Relaxed structures from a DFT study of these cases:
- atomic F on the Al-terminated RuAl(100) surface; 1.4 F atoms/nm²
- subsurface interstitial F under the Al-terminated RuAl(100) surface; 1.4 F atoms/nm²
- inward diffusion of F at the Al-terminated RuAl(100) surface; 1.4 F atoms/nm²
- outward diffusion of F at the Al-terminated RuAl(100) surface; 1.4 F atoms/nm²
- the transition state for diffusion of F into the Al-terminated RuAl(100) surface; 1.4 F atoms/nm²

They can include metastable forms, forms that only their symmetry keeps from distorting, and reference structures, such as a clean host or a free molecule. Many lattices were held, and may come from another functional. Learned potentials proposed many of the starting structures, and made any amorphous part.

A slab (40 Al, 1 F and 32 Ru atoms), relaxed in rev-vdW-DF2 with the first 24 atoms held:
73
Lattice="8.4615 0 0 0 8.4615 0 0 0 25.5" pbc="T T F"
Al 0 0 5.5
Al 4.231 0 5.5
Al 2.115 2.115 5.5
Al 6.346 2.115 5.5
Al 0 4.231 5.5
Al 4.231 4.231 5.5
Al 2.115 6.346 5.5
Al 6.346 6.346 5.5
Ru 2.115 0 6.996
Ru 6.346 0 6.996
Ru 0 2.115 6.996
Ru 4.231 2.115 6.996
Ru 2.115 4.231 6.996
Ru 6.346 4.231 6.996
Ru 0 6.346 6.996
Ru 4.231 6.346 6.996
Al 0 0 8.492
Al 4.231 0 8.492
Al 2.115 2.115 8.492
Al 6.346 2.115 8.492
Al 0 4.231 8.492
Al 4.231 4.231 8.492
Al 2.115 6.346 8.492
Al 6.346 6.346 8.492
Ru 2.115 0 9.986
Ru 6.346 0 9.986
Ru 0 2.116 9.987
Ru 4.231 2.115 9.986
Ru 2.115 4.231 9.987
Ru 6.346 4.231 9.987
Ru 0 6.346 9.987
Ru 4.231 6.346 9.986
Al 0 0 11.476
Al 4.23 0 11.477
Al 2.115 2.115 11.476
Al 6.345 2.115 11.476
Al 0 4.231 11.477
Al 4.23 4.231 11.476
Al 2.115 6.347 11.476
Al 6.345 6.347 11.476
Ru 2.113 0.001 12.968
Ru 6.348 0.001 12.967
Ru 0 2.118 12.967
Ru 4.23 2.118 12.968
Ru 2.113 4.231 12.967
Ru 6.347 4.231 12.967
Ru -0.001 6.345 12.967
Ru 4.23 6.344 12.967
Al 4.23 0 14.445
Al 8.46 0.001 14.459
Al 2.111 2.12 14.454
Al 6.35 2.12 14.454
Al -0.001 4.231 14.479
Al 4.23 4.232 14.46
Al 2.111 6.343 14.454
Al 6.35 6.342 14.454
Ru 2.117 0 15.996
Ru 6.343 0 15.996
Ru 0 2.131 16.019
Ru 4.231 2.114 15.996
Ru 2.1 4.231 16.019
Ru 6.361 4.231 16.02
Ru 0 6.331 16.019
Ru 4.23 6.349 15.996
Al 4.23 0 17.263
Al 8.461 0 17.257
Al 2.115 2.116 17.264
Al 6.347 2.116 17.265
Al 4.23 4.231 17.257
Al 2.115 6.346 17.265
Al 6.347 6.345 17.265
Al 0 4.231 17.497
F 0.001 4.231 19.211

A slab (40 Al, 1 F and 32 Ru atoms), relaxed in rev-vdW-DF2 with the first 24 atoms held:
73
Lattice="8.4615 0 0 0 8.4615 0 0 0 25.5" pbc="T T F"
Al 0 0 5.5
Al 4.231 0 5.5
Al 2.115 2.115 5.5
Al 6.346 2.115 5.5
Al 0 4.231 5.5
Al 4.231 4.231 5.5
Al 2.115 6.346 5.5
Al 6.346 6.346 5.5
Ru 2.115 0 6.996
Ru 6.346 0 6.996
Ru 0 2.115 6.996
Ru 4.231 2.115 6.996
Ru 2.115 4.231 6.996
Ru 6.346 4.231 6.996
Ru 0 6.346 6.996
Ru 4.231 6.346 6.996
Al 0 0 8.492
Al 4.231 0 8.492
Al 2.115 2.115 8.492
Al 6.346 2.115 8.492
Al 0 4.231 8.492
Al 4.231 4.231 8.492
Al 2.115 6.346 8.492
Al 6.346 6.346 8.492
Ru 6.345 0 9.987
Ru 0.001 2.116 9.987
Ru 4.232 2.117 9.986
Ru 2.115 4.23 9.987
Ru 6.346 4.231 9.987
Ru 0 6.346 9.987
Ru 4.231 6.348 9.987
Ru 2.114 8.46 9.986
Al 4.227 0.004 11.474
Al 2.119 2.112 11.474
Al 6.349 2.117 11.476
Al 4.232 4.234 11.476
Al 8.459 4.233 11.478
Al 2.114 6.344 11.476
Al 6.348 6.344 11.478
Al 8.459 8.46 11.476
Ru 6.341 0 12.965
Ru 0.005 2.116 12.965
Ru 4.235 2.12 12.961
Ru 2.115 4.226 12.965
Ru 6.346 4.231 12.975
Ru 0 6.347 12.975
Ru 4.231 6.352 12.965
Ru 2.111 8.458 12.961
Al 8.423 0.01 14.455
Al 2.105 2.126 14.455
Al 6.385 2.106 14.454
Al 0.012 4.22 14.462
Al 4.221 4.27 14.455
Al 2.126 6.307 14.455
Al 6.334 6.358 14.463
Al 4.242 8.451 14.456
Ru 4.246 2.13 15.909
Ru 2.101 8.446 15.91
Ru 6.353 4.237 15.999
Ru 8.456 6.34 15.999
Ru 6.312 0.005 16.062
Ru 0.035 2.11 16.061
Ru 2.121 4.196 16.062
Ru 4.226 6.381 16.062
Al 6.338 2.128 17.257
Al 0.003 4.228 17.291
Al 4.245 4.221 17.257
Al 6.345 6.348 17.291
Al 2.103 6.354 17.257
Al 0.01 8.448 17.257
Al 4.138 0.093 17.368
Al 2.209 2.022 17.368
F 3.175 1.058 18.777

A slab (40 Al, 1 F and 32 Ru atoms), relaxed in rev-vdW-DF2 with the first 24 atoms held:
73
Lattice="8.4615 0 0 0 8.4615 0 0 0 25.5" pbc="T T F"
Al 0 0 5.5
Al 4.231 0 5.5
Al 2.115 2.115 5.5
Al 6.346 2.115 5.5
Al 0 4.231 5.5
Al 4.231 4.231 5.5
Al 2.115 6.346 5.5
Al 6.346 6.346 5.5
Ru 2.115 0 6.996
Ru 6.346 0 6.996
Ru 0 2.115 6.996
Ru 4.231 2.115 6.996
Ru 2.115 4.231 6.996
Ru 6.346 4.231 6.996
Ru 0 6.346 6.996
Ru 4.231 6.346 6.996
Al 0 0 8.492
Al 4.231 0 8.492
Al 2.115 2.115 8.492
Al 6.346 2.115 8.492
Al 0 4.231 8.492
Al 4.231 4.231 8.492
Al 2.115 6.346 8.492
Al 6.346 6.346 8.492
Ru 2.11 -0.001 9.989
Ru 0.002 2.116 9.981
Ru 4.231 2.115 9.996
Ru 2.113 4.233 9.993
Ru 6.347 4.236 9.989
Ru 4.23 6.344 9.981
Ru 8.46 6.348 9.989
Ru 6.354 8.454 9.985
Al 6.397 2.113 11.445
Al 4.233 8.411 11.445
Al 2.063 2.117 11.468
Al 8.45 4.244 11.492
Al 4.23 4.283 11.468
Al 6.351 6.345 11.499
Al 2.102 6.358 11.492
Al 0.001 8.457 11.499
Ru 4.254 2.093 12.732
Ru 2.142 0.029 13.003
Ru 6.326 0.021 12.996
Ru 8.448 2.123 12.981
Ru 2.116 4.231 12.984
Ru 6.317 4.204 13.003
Ru 4.223 6.36 12.981
Ru 8.455 6.353 12.991
Al 8.459 0.02 14.48
Al 1.988 2.117 14.491
Al 6.406 2.116 14.508
Al 8.453 4.225 14.489
Al 4.23 4.358 14.491
Al 6.326 6.349 14.48
Al 2.121 6.355 14.489
Al 4.231 8.402 14.507
F 3.894 2.453 14.82
Ru 8.446 6.362 15.969
Ru 2.15 0.038 16.085
Ru 6.303 0.044 16.051
Ru 8.458 2.128 16.091
Ru 2.106 4.241 16.136
Ru 6.309 4.196 16.085
Ru 4.218 6.35 16.092
Ru 4.252 2.094 16.916
Al 8.433 4.287 17.317
Al 2.059 6.375 17.317
Al 6.373 6.357 17.289
Al 8.451 8.435 17.289
Al 1.972 2.118 17.529
Al 4.228 4.374 17.529
Al 6.499 2.106 17.553
Al 4.24 8.309 17.554

A slab (40 Al, 1 F and 32 Ru atoms), relaxed in rev-vdW-DF2 with the first 24 atoms held:
73
Lattice="8.4615 0 0 0 8.4615 0 0 0 25.5" pbc="T T F"
Al 0 0 5.5
Al 4.231 0 5.5
Al 2.115 2.115 5.5
Al 6.346 2.115 5.5
Al 0 4.231 5.5
Al 4.231 4.231 5.5
Al 2.115 6.346 5.5
Al 6.346 6.346 5.5
Ru 2.115 0 6.996
Ru 6.346 0 6.996
Ru 0 2.115 6.996
Ru 4.231 2.115 6.996
Ru 2.115 4.231 6.996
Ru 6.346 4.231 6.996
Ru 0 6.346 6.996
Ru 4.231 6.346 6.996
Al 0 0 8.492
Al 4.231 0 8.492
Al 2.115 2.115 8.492
Al 6.346 2.115 8.492
Al 0 4.231 8.492
Al 4.231 4.231 8.492
Al 2.115 6.346 8.492
Al 6.346 6.346 8.492
Ru 4.23 2.116 9.993
Ru 8.459 2.115 9.981
Ru 2.107 4.239 9.984
Ru 6.352 4.232 9.988
Ru 0.002 6.345 9.988
Ru 4.231 6.349 9.981
Ru 2.114 8.456 9.988
Ru 6.349 8.459 9.992
Al 2.067 2.118 11.444
Al 4.228 4.28 11.444
Al 6.395 2.115 11.467
Al 8.46 4.236 11.498
Al 2.11 6.348 11.498
Al 6.359 6.335 11.491
Al 0.011 8.45 11.491
Al 4.232 8.413 11.467
Ru 4.208 2.139 12.742
Ru 2.143 0.028 13.001
Ru 6.346 0 12.982
Ru 0.014 2.11 12.979
Ru 2.136 4.212 12.994
Ru 6.319 4.204 13.001
Ru 0.006 6.341 12.991
Ru 4.237 6.333 12.978
Al 0.007 0.008 14.488
Al 2.055 2.118 14.506
Al 6.473 2.119 14.486
Al 0.003 4.213 14.48
Al 4.23 4.292 14.506
Al 2.134 6.345 14.48
Al 6.339 6.34 14.488
Al 4.228 8.336 14.486
F 4.577 1.77 14.831
Ru 0.014 6.334 15.969
Ru 2.151 0.038 16.085
Ru 0.001 2.106 16.09
Ru 2.157 4.19 16.051
Ru 6.309 4.196 16.085
Ru 4.242 6.347 16.091
Ru 6.354 8.455 16.137
Ru 4.207 2.141 16.925
Al 0.009 4.261 17.288
Al 2.087 6.339 17.288
Al 6.401 6.32 17.317
Al 0.027 8.408 17.317
Al 6.489 2.116 17.53
Al 4.232 8.32 17.53
Al 1.958 2.129 17.552
Al 4.219 4.39 17.553

A slab (40 Al, 1 F and 32 Ru atoms), relaxed in rev-vdW-DF2 with the first 24 atoms held:
73
Lattice="8.4615 0 0 0 8.4615 0 0 0 25.5" pbc="T T F"
Al 0 0 5.5
Al 4.231 0 5.5
Al 2.115 2.115 5.5
Al 6.346 2.115 5.5
Al 0 4.231 5.5
Al 4.231 4.231 5.5
Al 2.115 6.346 5.5
Al 6.346 6.346 5.5
Ru 2.115 0 6.996
Ru 6.346 0 6.996
Ru 0 2.115 6.996
Ru 4.231 2.115 6.996
Ru 2.115 4.231 6.996
Ru 6.346 4.231 6.996
Ru 0 6.346 6.996
Ru 4.231 6.346 6.996
Al 0 0 8.492
Al 4.231 0 8.492
Al 2.115 2.115 8.492
Al 6.346 2.115 8.492
Al 0 4.231 8.492
Al 4.231 4.231 8.492
Al 2.115 6.346 8.492
Al 6.346 6.346 8.492
Ru 2.126 0 10.049
Ru 4.227 2.121 9.964
Ru 2.124 4.227 9.964
Ru 6.336 4.234 9.996
Ru 4.234 6.338 9.996
Ru 8.457 6.351 9.956
Ru 6.35 8.454 9.961
Ru 0 2.128 10.052
Al 4.329 0.017 11.413
Al 6.276 2.085 11.439
Al 0.021 4.338 11.398
Al 2.093 6.28 11.443
Al 8.391 8.383 11.39
Al 2.159 2.155 11.457
Al 4.212 4.213 11.472
Al 6.353 6.349 11.504
Ru 6.316 0.006 13.028
F 0.631 0.658 13.035
Ru 4.203 2.115 13.025
Ru 8.222 2.533 13.02
Ru 2.111 4.201 13.024
Ru 6.307 4.217 13.009
Ru 0.012 6.317 13.029
Ru 4.224 6.303 13.01
Ru 2.505 8.227 13.022
Al 6.34 6.337 14.535
Al 4.343 0.016 14.621
Al 6.265 2.085 14.59
Al 2.167 2.165 14.571
Al 4.218 4.219 14.57
Al 0.022 4.352 14.635
Al 2.095 6.266 14.588
Al 8.364 8.354 14.639
Ru 2.118 0.001 16.014
Ru 0.001 2.118 16.011
Ru 6.346 4.229 16.124
Ru 4.23 6.345 16.125
Ru 4.23 2.117 16.158
Ru 2.119 4.231 16.164
Ru 8.459 6.349 16.178
Ru 6.349 8.457 16.171
Al 0.034 0.037 17.381
Al 2.088 2.088 17.357
Al 6.372 2.121 17.384
Al 4.237 4.234 17.398
Al 8.458 4.197 17.394
Al 6.336 6.336 17.398
Al 2.123 6.374 17.386
Al 4.2 8.459 17.39

A slab (40 Al, 1 F and 32 Ru atoms), relaxed in rev-vdW-DF2 with the first 24 atoms held:
73
Lattice="8.4615 0 0 0 8.4615 0 0 0 25.5" pbc="T T F"
Al 0 0 5.5
Al 4.231 0 5.5
Al 2.115 2.115 5.5
Al 6.346 2.115 5.5
Al 0 4.231 5.5
Al 4.231 4.231 5.5
Al 2.115 6.346 5.5
Al 6.346 6.346 5.5
Ru 2.115 0 6.996
Ru 6.346 0 6.996
Ru 0 2.115 6.996
Ru 4.231 2.115 6.996
Ru 2.115 4.231 6.996
Ru 6.346 4.231 6.996
Ru 0 6.346 6.996
Ru 4.231 6.346 6.996
Al 0 0 8.492
Al 4.231 0 8.492
Al 2.115 2.115 8.492
Al 6.346 2.115 8.492
Al 0 4.231 8.492
Al 4.231 4.231 8.492
Al 2.115 6.346 8.492
Al 6.346 6.346 8.492
Ru 0.001 2.116 9.982
Ru 4.229 2.117 9.992
Ru 2.112 4.234 9.981
Ru 6.349 4.232 9.984
Ru -0.001 6.347 9.986
Ru 4.23 6.345 9.982
Ru 2.114 8.459 9.984
Ru 6.349 8.459 9.988
Al 2.111 2.121 11.458
Al 6.36 2.118 11.46
Al 0.001 4.245 11.479
Al 4.226 4.236 11.457
Al 2.101 6.346 11.479
Al 6.357 6.338 11.476
Al 4.229 8.448 11.46
Al 0.008 8.451 11.476
Ru 0.009 2.118 12.932
Ru 4.234 2.112 12.906
Ru 4.229 6.338 12.932
Ru 2.134 0.021 12.979
Ru 6.338 0.009 12.973
Ru 2.129 4.218 12.976
Ru 6.326 4.213 12.979
Ru 8.458 6.35 12.995
Al 0.005 0.021 14.443
Al 2.046 2.114 14.446
Al 6.453 2.14 14.427
Al 0.004 4.223 14.442
Al 4.232 4.3 14.446
Al 2.123 6.343 14.442
Al 6.326 6.342 14.443
Al 4.207 8.355 14.427
F 4.754 1.593 15.32
Ru 2.123 4.224 15.957
Ru 6.358 4.244 15.979
Ru 2.102 8.45 15.979
Ru 6.384 8.424 16.006
Ru 8.445 2.111 16.083
Ru 4.235 6.363 16.083
Ru 8.447 6.361 16.058
Al 0.023 0.013 17.319
Al 2.302 2.105 17.288
Al 4.241 4.044 17.288
Al 0.016 4.224 17.288
Al 2.123 6.331 17.288
Al 6.333 6.324 17.319
Al 4.213 0.062 17.425
Al 6.285 2.133 17.425
Ru 4.256 2.091 18.776

A slab (40 Al, 1 F and 32 Ru atoms), relaxed in rev-vdW-DF2 with the first 24 atoms held:
73
Lattice="8.4615 0 0 0 8.4615 0 0 0 25.5" pbc="T T F"
Al 0 0 5.5
Al 4.231 0 5.5
Al 2.115 2.115 5.5
Al 6.346 2.115 5.5
Al 0 4.231 5.5
Al 4.231 4.231 5.5
Al 2.115 6.346 5.5
Al 6.346 6.346 5.5
Ru 2.115 0 6.996
Ru 6.346 0 6.996
Ru 0 2.115 6.996
Ru 4.231 2.115 6.996
Ru 2.115 4.231 6.996
Ru 6.346 4.231 6.996
Ru 0 6.346 6.996
Ru 4.231 6.346 6.996
Al 0 0 8.492
Al 4.231 0 8.492
Al 2.115 2.115 8.492
Al 6.346 2.115 8.492
Al 0 4.231 8.492
Al 4.231 4.231 8.492
Al 2.115 6.346 8.492
Al 6.346 6.346 8.492
Ru 0 2.115 9.986
Ru 4.231 2.115 9.981
Ru 2.114 4.232 9.985
Ru 6.348 4.231 9.985
Ru 0 6.346 9.988
Ru 4.231 6.347 9.984
Ru 2.114 8.46 9.985
Ru 6.348 8.459 9.985
Al 2.114 2.113 11.466
Al 6.348 2.114 11.467
Al 0 4.238 11.482
Al 4.232 4.232 11.466
Al 2.107 6.345 11.479
Al 6.355 6.344 11.479
Al 0 8.454 11.482
Al 4.232 8.46 11.467
Ru 0.002 2.113 12.947
Ru 4.232 6.346 12.941
Ru 2.132 0.013 12.972
Ru 6.331 0.013 12.973
Ru 4.231 2.114 12.969
Ru 2.134 4.213 12.969
Ru 6.331 4.214 12.971
Ru 0.002 6.346 12.99
Al 0.005 0.015 14.443
Al 6.37 2.106 14.448
Al 0.008 4.213 14.43
Al 2.132 6.343 14.427
Al 6.333 6.344 14.424
Al 2.094 2.108 14.453
Al 4.231 4.244 14.459
Al 4.231 8.449 14.465
Ru 6.353 4.231 15.941
Ru -0.001 2.117 16.046
Ru 2.119 4.227 15.956
Ru 0.004 6.343 16.021
Ru 4.232 6.345 16.024
Ru 2.14 8.449 15.975
Ru 6.328 8.447 15.971
Al 6.147 2.104 17.233
Al -0.001 0.013 17.262
Al 2.28 2.102 17.253
Al -0.001 4.215 17.274
Al 2.128 6.337 17.272
Al 6.342 6.336 17.266
Al 4.244 4.203 17.363
Al 4.237 8.438 17.515
Ru 4.217 2.203 18.67
F 4.239 8.223 19.272

A slab (40 Al, 1 F and 32 Ru atoms), relaxed in rev-vdW-DF2 with the first 24 atoms held:
73
Lattice="8.4615 0 0 0 8.4615 0 0 0 25.5" pbc="T T F"
Al 0 0 5.5
Al 4.231 0 5.5
Al 2.115 2.115 5.5
Al 6.346 2.115 5.5
Al 0 4.231 5.5
Al 4.231 4.231 5.5
Al 2.115 6.346 5.5
Al 6.346 6.346 5.5
Ru 2.115 0 6.996
Ru 6.346 0 6.996
Ru 0 2.115 6.996
Ru 4.231 2.115 6.996
Ru 2.115 4.231 6.996
Ru 6.346 4.231 6.996
Ru 0 6.346 6.996
Ru 4.231 6.346 6.996
Al 0 0 8.492
Al 4.231 0 8.492
Al 2.115 2.115 8.492
Al 6.346 2.115 8.492
Al 0 4.231 8.492
Al 4.231 4.231 8.492
Al 2.115 6.346 8.492
Al 6.346 6.346 8.492
Ru 6.345 0.001 9.985
Ru 0 2.114 9.984
Ru 4.23 2.116 9.981
Ru 2.115 4.231 9.985
Ru 6.347 4.234 9.985
Ru 0.001 6.345 9.985
Ru 4.232 6.346 9.984
Ru 2.112 8.461 9.985
Al 2.114 2.118 11.468
Al 6.349 2.121 11.464
Al 0.004 4.236 11.479
Al 4.228 4.232 11.468
Al 2.11 6.343 11.479
Al 6.357 6.352 11.477
Al 4.226 8.458 11.464
Al 8.456 8.451 11.477
Ru 0 2.113 12.945
Ru 4.234 6.346 12.945
Ru 2.125 0.017 12.967
Ru 6.322 0.025 12.963
Ru 4.233 2.113 12.966
Ru 2.133 4.213 12.981
Ru 6.329 4.221 12.967
Ru 0.004 6.343 12.972
Al 0.005 0.019 14.422
Al 8.452 4.189 14.429
Al 6.328 6.341 14.422
Al 2.157 6.356 14.429
Al 2.092 2.104 14.467
Al 6.37 2.164 14.456
Al 4.242 4.255 14.467
Al 4.183 8.438 14.456
Ru 6.329 0.017 15.848
Ru 2.119 4.228 15.936
Ru 0.009 6.337 15.939
Ru 6.353 4.282 15.983
Ru 2.065 8.454 15.983
Ru 8.451 2.076 16.101
Ru 4.27 6.357 16.101
Al 4.225 0.173 17.241
Al 6.174 2.122 17.24
Al 2.259 2.117 17.299
Al 4.229 4.088 17.299
Al 0.008 4.229 17.253
Al 2.118 6.338 17.253
Al 6.415 6.448 17.372
Al 8.36 8.393 17.373
Ru 4.235 2.112 18.722
F 7.35 7.459 18.753

A slab (40 Al, 1 F and 32 Ru atoms), relaxed in rev-vdW-DF2 with the first 24 atoms held:
73
Lattice="8.4615 0 0 0 8.4615 0 0 0 25.5" pbc="T T F"
Al 0 0 5.5
Al 4.231 0 5.5
Al 2.115 2.115 5.5
Al 6.346 2.115 5.5
Al 0 4.231 5.5
Al 4.231 4.231 5.5
Al 2.115 6.346 5.5
Al 6.346 6.346 5.5
Ru 2.115 0 6.996
Ru 6.346 0 6.996
Ru 0 2.115 6.996
Ru 4.231 2.115 6.996
Ru 2.115 4.231 6.996
Ru 6.346 4.231 6.996
Ru 0 6.346 6.996
Ru 4.231 6.346 6.996
Al 0 0 8.492
Al 4.231 0 8.492
Al 2.115 2.115 8.492
Al 6.346 2.115 8.492
Al 0 4.231 8.492
Al 4.231 4.231 8.492
Al 2.115 6.346 8.492
Al 6.346 6.346 8.492
Ru 4.225 2.121 9.958
Ru 2.121 4.226 9.958
Ru 6.343 4.24 9.996
Ru 4.24 6.343 9.996
Ru 8.455 6.35 9.962
Ru 6.35 8.454 9.962
Ru 8.449 2.116 10.052
Ru 2.116 8.449 10.052
Al 4.302 0.026 11.44
Al 6.243 2.095 11.403
Al 2.189 2.19 11.393
Al 0.028 4.301 11.439
Al 2.096 6.242 11.404
Al 4.226 4.224 11.502
Al 6.368 6.366 11.468
Al 8.42 8.419 11.455
Ru 6.376 0.001 13.026
F 1.467 1.463 13.03
Ru 4.261 2.104 13.029
Ru 8.055 2.358 13.023
Ru 2.108 4.259 13.03
Ru 6.357 4.276 13.009
Ru 0.004 6.374 13.026
Ru 4.277 6.355 13.008
Ru 2.359 8.052 13.024
Al 4.24 4.238 14.534
Al 4.315 0.025 14.592
Al 6.228 2.093 14.631
Al 2.217 2.213 14.637
Al 0.029 4.311 14.592
Al 2.097 6.225 14.631
Al 6.36 6.357 14.574
Al 8.412 8.409 14.572
Ru 8.459 2.11 16.01
Ru 2.115 8.455 16.011
Ru 6.348 4.228 16.125
Ru 4.232 6.344 16.126
Ru 4.228 2.116 16.174
Ru 2.12 4.224 16.175
Ru 8.46 6.344 16.164
Ru 6.348 8.455 16.165
Al 0.03 0.026 17.358
Al 2.08 2.076 17.38
Al 6.378 2.116 17.393
Al 4.242 4.237 17.398
Al 8.457 4.201 17.386
Al 6.342 6.337 17.4
Al 2.119 6.374 17.394
Al 4.205 8.453 17.386

A slab (40 Al, 1 F and 32 Ru atoms), relaxed in rev-vdW-DF2 with the first 24 atoms held:
73
Lattice="8.4615 0 0 0 8.4615 0 0 0 25.5" pbc="T T F"
Al 0 0 5.5
Al 4.231 0 5.5
Al 2.115 2.115 5.5
Al 6.346 2.115 5.5
Al 0 4.231 5.5
Al 4.231 4.231 5.5
Al 2.115 6.346 5.5
Al 6.346 6.346 5.5
Ru 2.115 0 6.996
Ru 6.346 0 6.996
Ru 0 2.115 6.996
Ru 4.231 2.115 6.996
Ru 2.115 4.231 6.996
Ru 6.346 4.231 6.996
Ru 0 6.346 6.996
Ru 4.231 6.346 6.996
Al 0 0 8.492
Al 4.231 0 8.492
Al 2.115 2.115 8.492
Al 6.346 2.115 8.492
Al 0 4.231 8.492
Al 4.231 4.231 8.492
Al 2.115 6.346 8.492
Al 6.346 6.346 8.492
Ru 4.215 2.124 9.971
Ru 8.46 2.117 10.026
Ru 2.123 4.214 9.97
Ru 6.334 4.244 9.989
Ru 4.244 6.334 9.989
Ru 8.453 6.362 9.971
Ru 2.118 8.459 10.027
Ru 6.363 8.454 9.97
Al 4.337 0.014 11.429
Al 6.245 2.104 11.432
Al 0.012 4.333 11.432
Al 2.101 6.24 11.428
Al 2.141 2.142 11.481
Al 4.223 4.224 11.518
Al 6.354 6.354 11.519
Al 8.435 8.438 11.481
Ru 8.256 2.322 12.859
Ru 2.326 8.252 12.85
Ru 6.371 0.032 13.029
Ru 4.205 2.085 13.028
Ru 2.085 4.207 13.029
Ru 6.36 4.218 12.998
Ru 0.031 6.373 13.028
Ru 4.214 6.364 12.998
F 1.066 1.054 13.994
Al 4.24 4.242 14.503
Al 6.337 6.339 14.504
Al 4.263 0.02 14.575
Al 6.314 2.1 14.574
Al 0.017 4.265 14.574
Al 2.096 6.315 14.576
Al 2.283 2.289 14.656
Al 8.292 8.298 14.657
Ru 6.343 4.236 16.06
Ru 4.233 6.347 16.058
Ru 6.33 0.007 16.16
Ru 4.244 2.113 16.159
Ru 2.109 4.248 16.16
Ru 0.004 6.334 16.159
Ru 8.44 2.138 16.263
Ru 2.135 8.442 16.27
Al 2.132 2.136 17.43
Al 6.329 2.148 17.422
Al 8.431 4.25 17.422
Al 4.25 4.253 17.361
Al 2.145 6.332 17.423
Al 6.326 6.329 17.361
Al 4.247 8.434 17.423
Al 8.442 8.446 17.431
